Relaxed structures: P-3m1 SnSe2(0001) on F-43m ZnSe(111)A

4 cells of SnSe2(0001) on 4 of ZnSe(111)A, with [2-1-10] along [10-1]; the film is strained by +4.1% and +4.1% in the plane and −4.1% along its normal. The learned potential PET-MAD placed the film on the substrate, for up to three pairs of terminations. DFT then relaxed up to 6 Å on each side of the interface, with the rest of the substrate held and the rest of the film rigid, and the same atoms of each slab alone.

The interface (60 Se, 16 Sn and 28 Zn atoms), relaxed in r2SCAN+rVV10:
104
Lattice="7.9828 0 0 -3.9914 6.9133 0 0 0 57.6" pbc="T T F"
Zn 5.972 1.14 6.628
Se -1.987 5.759 7.294
Se -0.062 2.266 7.393
Se 4.044 2.282 7.421
Se 2.007 5.814 7.426
Zn 1.977 3.442 8.159
Zn -1.993 3.614 8.343
Zn -3.844 6.835 8.344
Zn -0.131 6.833 8.347
Se 1.993 3.455 10.638
Se -1.996 3.461 10.768
Se -3.987 6.91 10.77
Se -0.004 6.912 10.773
Zn 1.996 1.152 11.542
Zn 5.987 1.152 11.542
Zn 0 4.609 11.542
Zn 3.991 4.609 11.542
Se 1.996 1.152 13.986
Se 5.987 1.152 13.986
Se 0 4.609 13.986
Se 3.991 4.609 13.986
Zn 0 2.304 14.801
Zn 3.991 2.304 14.801
Zn -1.996 5.761 14.801
Zn 1.996 5.761 14.801
Se 0 2.304 17.245
Se 3.991 2.304 17.245
Se -1.996 5.761 17.245
Se 1.996 5.761 17.245
Zn 0 0 18.06
Zn 3.991 0 18.06
Zn -1.996 3.457 18.06
Zn 1.996 3.457 18.06
Se 0 0 20.504
Se 3.991 0 20.504
Se -1.996 3.457 20.504
Se 1.996 3.457 20.504
Zn 1.996 1.152 21.319
Zn 5.987 1.152 21.319
Zn 0 4.609 21.319
Zn 3.991 4.609 21.319
Se 1.983 1.142 23.751
Se 5.987 1.141 23.751
Se -0.01 4.604 23.769
Se 3.985 4.608 23.751
Zn 3.988 2.294 24.536
Zn -0.003 2.295 24.618
Zn -2.004 5.754 24.626
Zn 1.994 5.751 24.618
Se -0.01 2.116 27.039
Se 3.986 2.287 26.996
Se -2.185 5.849 27.047
Se 2.137 5.834 27.04
Zn -1.886 3.52 27.407
Zn 1.887 3.5 27.416
Zn -0.017 6.755 27.406
Se 1.974 3.43 30.094
Se 5.981 3.431 30.092
Se -0.014 6.873 30.092
Se 3.977 6.881 30.053
Sn 1.947 1.101 31.615
Sn 6.002 1.102 31.614
Sn -0.018 4.578 31.639
Sn 3.975 4.615 31.615
Se -0.02 2.286 33.147
Se 3.97 2.274 33.092
Se -2.008 5.726 33.15
Se 1.965 5.726 33.148
Se 1.986 3.415 36.022
Se 5.978 3.415 36.022
Se -0.009 6.871 36.022
Se 3.982 6.871 36.022
Sn 1.985 1.11 37.545
Sn 5.977 1.11 37.545
Sn -0.01 4.567 37.545
Sn 3.981 4.567 37.545
Se -0.011 2.263 39.069
Se 3.98 2.263 39.069
Se -2.007 5.72 39.069
Se 1.985 5.72 39.069
Se 1.986 3.415 41.987
Se 5.978 3.415 41.987
Se -0.009 6.871 41.987
Se 3.982 6.871 41.987
Sn 1.985 1.11 43.51
Sn 5.977 1.11 43.51
Sn -0.01 4.567 43.51
Sn 3.981 4.567 43.51
Se -0.011 2.263 45.034
Se 3.98 2.263 45.034
Se -2.007 5.72 45.034
Se 1.985 5.72 45.034
Se 2.001 3.43 47.935
Se 5.993 3.43 47.935
Se 0.006 6.887 47.935
Se 3.997 6.887 47.935
Sn 1.999 1.121 49.459
Sn 5.991 1.121 49.459
Sn 0.004 4.578 49.459
Sn 3.995 4.578 49.459
Se 0 2.276 50.974
Se 3.992 2.276 50.974
Se -1.995 5.732 50.974
Se 1.996 5.732 50.974

The strained slab of P-3m1 SnSe2(0001) alone (32 Se and 16 Sn atoms), relaxed in r2SCAN+rVV10:
48
Lattice="7.9828 0 0 -3.9914 6.9133 0 0 0 34.56" pbc="T T F"
Se 1.978 3.407 6.849
Se 5.969 3.407 6.849
Se -0.018 6.864 6.849
Se 3.974 6.864 6.849
Sn 1.979 1.103 8.361
Sn 5.971 1.103 8.361
Sn -0.016 4.56 8.361
Sn 3.975 4.56 8.361
Se -0.015 2.254 9.887
Se 3.976 2.254 9.887
Se -2.011 5.711 9.887
Se 1.98 5.711 9.887
Se 1.974 3.413 12.759
Se 5.965 3.413 12.759
Se -0.022 6.869 12.759
Se 3.969 6.869 12.759
Sn 1.973 1.108 14.281
Sn 5.964 1.108 14.281
Sn -0.023 4.565 14.281
Sn 3.969 4.565 14.281
Se -0.024 2.261 15.805
Se 3.968 2.261 15.805
Se -2.019 5.718 15.805
Se 1.972 5.718 15.805
Se 1.974 3.413 18.724
Se 5.965 3.413 18.724
Se -0.022 6.869 18.724
Se 3.969 6.869 18.724
Sn 1.973 1.108 20.247
Sn 5.964 1.108 20.247
Sn -0.023 4.565 20.247
Sn 3.969 4.565 20.247
Se -0.024 2.261 21.77
Se 3.968 2.261 21.77
Se -2.019 5.718 21.77
Se 1.972 5.718 21.77
Se 1.989 3.428 24.672
Se 5.98 3.428 24.672
Se -0.007 6.885 24.672
Se 3.984 6.885 24.672
Sn 1.987 1.119 26.196
Sn 5.978 1.119 26.196
Sn -0.009 4.576 26.196
Sn 3.982 4.576 26.196
Se -0.012 2.274 27.711
Se 3.979 2.274 27.711
Se -2.008 5.73 27.711
Se 1.984 5.73 27.711

The interface (60 Se, 16 Sn and 28 Zn atoms), relaxed in r2SCAN+rVV10:
104
Lattice="7.9828 0 0 -3.9914 6.9133 0 0 0 57.6" pbc="T T F"
Se 3.997 2.266 6.846
Se 1.966 5.786 6.848
Se -1.95 5.787 6.853
Zn 4 0.006 7.826
Zn 2.423 3.704 7.875
Zn 5.571 3.703 7.876
Zn 3.998 6.431 7.875
Se 0.004 0.018 10.249
Se 1.983 3.449 10.248
Se 3.994 0.002 10.276
Se -1.98 3.45 10.252
Zn 2.017 1.144 11.072
Zn 5.972 1.144 11.071
Zn 0.002 4.631 11.072
Zn 3.991 4.611 11.081
Se 1.996 1.152 13.518
Se 5.987 1.152 13.518
Se 0 4.609 13.518
Se 3.991 4.609 13.518
Zn 0 2.304 14.333
Zn 3.991 2.304 14.333
Zn -1.996 5.761 14.333
Zn 1.996 5.761 14.333
Se 0 2.304 16.777
Se 3.991 2.304 16.777
Se -1.996 5.761 16.777
Se 1.996 5.761 16.777
Zn 0 0 17.592
Zn 3.991 0 17.592
Zn -1.996 3.457 17.592
Zn 1.996 3.457 17.592
Se 0 0 20.036
Se 3.991 0 20.036
Se -1.996 3.457 20.036
Se 1.996 3.457 20.036
Zn 1.996 1.152 20.851
Zn 5.987 1.152 20.851
Zn 0 4.609 20.851
Zn 3.991 4.609 20.851
Se 1.996 1.152 23.295
Se 5.987 1.152 23.295
Se 0 4.609 23.295
Se 3.991 4.609 23.295
Zn -0.007 2.303 24.124
Zn 4.001 2.307 24.064
Zn -1.999 5.754 24.139
Zn 2.001 5.762 24.11
Se 4.099 2.35 26.482
Se -0.022 2.29 26.574
Se -2.026 5.76 26.598
Se 2.003 5.751 26.558
Zn 3.971 0.055 27.243
Zn 2.046 3.378 27.229
Zn 7.967 0.006 27.466
Zn -1.935 3.489 27.543
Se 0.743 5.028 29.58
Se 3.596 0.449 29.68
Se 2.146 2.904 29.677
Se 3.776 6.859 29.911
Se 5.797 3.383 29.984
Sn 5.623 1.05 31.464
Sn 3.651 4.43 31.496
Sn 1.682 0.991 31.663
Sn -0.367 4.451 31.825
Se -0.32 2.172 33.087
Se 3.707 2.178 33.11
Se -2.309 5.614 33.109
Se 1.652 5.689 33.081
Se 1.81 3.338 35.974
Se 5.801 3.338 35.974
Se -0.186 6.794 35.974
Se 3.806 6.794 35.974
Sn 1.809 1.033 37.496
Sn 5.801 1.033 37.496
Sn -0.186 4.49 37.496
Sn 3.805 4.49 37.496
Se -0.187 2.186 39.02
Se 3.804 2.186 39.02
Se -2.183 5.643 39.02
Se 1.809 5.643 39.02
Se 1.81 3.338 41.939
Se 5.801 3.338 41.939
Se -0.186 6.794 41.939
Se 3.806 6.794 41.939
Sn 1.809 1.033 43.461
Sn 5.801 1.033 43.461
Sn -0.186 4.49 43.461
Sn 3.805 4.49 43.461
Se -0.187 2.186 44.985
Se 3.804 2.186 44.985
Se -2.183 5.643 44.985
Se 1.809 5.643 44.985
Se 1.825 3.353 47.886
Se 5.816 3.353 47.886
Se -0.171 6.81 47.886
Se 3.821 6.81 47.886
Sn 1.823 1.045 49.41
Sn 5.815 1.045 49.41
Sn -0.173 4.501 49.41
Sn 3.819 4.501 49.41
Se -0.176 2.199 50.926
Se 3.816 2.199 50.926
Se -2.171 5.656 50.926
Se 1.82 5.656 50.926
